Relaxed surfaces of CoAl4 (Imma)

Miller indices refer to the conventional cell with roughly a = 4.1 Å, b = 7.9 Å, c = 9.3 Å. A slab's termination, or an adsorbate's site, needn't be the most stable one. Unless it was free, the lattice is the bulk crystal's, which may come from another functional.

A (001) slab (48 Al and 12 Co atoms), relaxed in r2SCAN:
60
Lattice="7.9481 0 0 0 8.2515 0 0 0 26.5018" pbc="T T F"
Al 5.147 4.124 7.194
Al 6.772 8.25 7.194
Al 3.827 1.551 7.419
Al 0.145 2.571 7.419
Al 0.145 5.677 7.419
Al 3.827 6.697 7.419
Al 2.361 4.124 7.604
Al 1.61 8.25 7.604
Co 5.96 2.061 8.181
Co 5.96 6.187 8.181
Co 1.986 2.061 8.962
Co 1.986 6.187 8.962
Al 6.227 4.124 9.528
Al 5.692 8.25 9.528
Al 7.679 1.882 9.913
Al 4.241 2.24 9.913
Al 4.241 6.008 9.913
Al 7.679 6.366 9.913
Al 1.828 4.124 10.142
Al 2.143 8.25 10.142
Al 1.986 2.061 11.607
Al 1.986 6.187 11.607
Al 4.225 4.124 11.93
Al 7.673 4.124 11.921
Al 4.247 8.25 11.921
Al 7.695 8.25 11.93
Al 5.96 2.061 12.267
Al 5.96 6.187 12.267
Co 1.967 4.124 12.785
Co 2.005 8.25 12.785
Co 5.979 4.124 13.672
Co 5.941 8.25 13.672
Al 1.986 2.061 14.19
Al 1.986 6.187 14.19
Al 0.273 4.124 14.536
Al 3.721 4.124 14.527
Al 0.251 8.25 14.527
Al 3.698 8.25 14.536
Al 5.96 2.061 14.85
Al 5.96 6.187 14.85
Al 6.117 4.124 16.314
Al 5.802 8.25 16.314
Al 0.267 1.882 16.544
Al 3.705 2.24 16.544
Al 3.705 6.008 16.544
Al 0.267 6.366 16.544
Al 1.718 4.124 16.928
Al 2.253 8.25 16.928
Co 5.96 2.061 17.494
Co 5.96 6.187 17.494
Co 1.986 2.061 18.276
Co 1.986 6.187 18.276
Al 5.584 4.124 18.853
Al 6.335 8.25 18.853
Al 4.119 1.551 19.037
Al 7.801 2.571 19.037
Al 7.801 5.677 19.037
Al 4.119 6.697 19.037
Al 2.798 4.124 19.263
Al 1.173 8.25 19.263

A (011) slab (24 Al and 6 Co atoms), relaxed in r2SCAN:
30
Lattice="4.1258 0 0 2.0629 6.109 0 0 0 30.8163" pbc="T T F"
Al 2.063 2.103 7.278
Al 2.063 5.088 7.386
Al 4.126 3.697 8.249
Co 4.126 6.073 8.189
Al 4.126 1.073 8.763
Al 2.063 1.71 10.108
Al 4.126 5.198 10.419
Co 4.126 2.8 10.601
Al 2.063 3.882 11.5
Al 4.126 0.648 11.734
Al 4.126 3.02 13.043
Al 4.126 5.945 13.299
Co 4.126 0.904 14.176
Al 2.063 4.563 14.358
Al 2.063 1.793 14.956
Al 4.126 2.9 15.86
Al 4.126 0.13 16.459
Co 2.063 3.789 16.641
Al 4.126 4.857 17.517
Al 2.063 1.673 17.773
Al 2.063 4.045 19.082
Al 4.126 0.811 19.316
Co 2.063 1.893 20.215
Al 4.126 5.604 20.398
Al 4.126 2.983 20.708
Al 2.063 3.62 22.054
Al 2.063 0.995 22.567
Co 4.126 4.728 22.627
Al 2.063 5.714 23.43
Al 4.126 2.589 23.538

A (100) slab (40 Al and 10 Co atoms), relaxed in r2SCAN:
50
Lattice="7.9481 0 0 0 9.2794 0 0 0 22.2715" pbc="T T F"
Al 5.961 2.94 6.912
Al 1.987 6.339 6.912
Al 0.32 1.319 6.967
Al 3.654 1.319 6.967
Al 4.294 7.96 6.967
Al 7.628 7.96 6.967
Co 5.961 0.515 7.064
Al 1.987 3.569 7.069
Al 5.961 5.711 7.069
Co 1.987 8.764 7.064
Co 5.961 4.224 9.039
Co 1.987 5.055 9.039
Al 1.987 0.94 9.06
Al 5.961 1.621 9.088
Al 0.236 3.32 9.066
Al 3.738 3.32 9.066
Al 4.211 5.96 9.066
Al 7.712 5.96 9.066
Al 1.987 7.658 9.088
Al 5.961 8.339 9.06
Co 5.961 0.411 11.136
Al 0.249 1.313 11.136
Al 3.725 1.313 11.136
Al 5.961 3.08 11.136
Al 1.987 3.651 11.136
Al 5.961 5.629 11.136
Al 1.987 6.2 11.136
Al 4.223 7.966 11.136
Al 7.699 7.966 11.136
Co 1.987 8.869 11.136
Al 1.987 0.94 13.211
Al 5.961 1.621 13.183
Al 0.236 3.32 13.206
Al 3.738 3.32 13.206
Co 5.961 4.224 13.233
Co 1.987 5.055 13.233
Al 4.211 5.96 13.206
Al 7.712 5.96 13.206
Al 1.987 7.658 13.183
Al 5.961 8.339 13.211
Co 5.961 0.515 15.208
Al 1.987 3.569 15.202
Al 5.961 5.711 15.202
Co 1.987 8.764 15.208
Al 0.32 1.319 15.304
Al 3.654 1.319 15.304
Al 4.294 7.96 15.304
Al 7.628 7.96 15.304
Al 5.961 2.94 15.359
Al 1.987 6.339 15.359

A (010) slab (24 Al and 6 Co atoms), relaxed in r2SCAN:
30
Lattice="4.1258 0 0 0 9.2794 0 0 0 25.4265" pbc="T T F"
Al 2.063 6.014 7.186
Al 0 7.905 7.186
Al 2.063 1.65 8.579
Al 0 2.99 8.579
Co 0 0.43 8.716
Co 2.063 4.209 8.716
Al 0 5.511 8.774
Al 2.063 8.408 8.774
Al 2.063 5.952 10.474
Al 0 7.967 10.474
Al 0 1.304 10.941
Al 2.063 3.336 10.941
Al 2.063 1.004 12.713
Al 0 3.636 12.713
Co 2.063 5.039 12.713
Al 0 6.226 12.713
Al 2.063 7.693 12.713
Co 0 8.88 12.713
Al 0 1.304 14.486
Al 2.063 3.336 14.486
Al 2.063 5.952 14.953
Al 0 7.967 14.953
Co 0 0.43 16.71
Co 2.063 4.209 16.71
Al 0 5.511 16.653
Al 2.063 8.408 16.653
Al 2.063 1.65 16.847
Al 0 2.99 16.847
Al 2.063 6.014 18.24
Al 0 7.905 18.24
